Relaxed surfaces of PtRe2W6C7 (P-6m2)

Miller indices refer to the conventional cell with roughly a = 2.9 Å, c = 24.1 Å. A slab's termination, or an adsorbate's site, needn't be the most stable one. Unless it was free, the lattice is the bulk crystal's, which may come from another functional.

A (0001) slab with Pt beyond the crystal's formula (C7Pt2Re2W6), relaxed in r2SCAN:
17
Lattice="2.8925 0 0 -1.4463 2.505 0 0 0 38.9208" pbc="T T F"
Pt 0 1.67 7.451
Re 0 0 9.567
C 0 1.67 10.884
W 0 0 12.359
C 0 1.67 13.758
W 0 0 15.201
C 0 1.67 16.612
W 0 0 18.041
C 0 1.67 19.46
W 0 0 20.88
C 0 1.67 22.309
W 0 0 23.719
C 0 1.67 25.162
W 0 0 26.562
C 0 1.67 28.037
Re 0 0 29.354
Pt 0 1.67 31.469
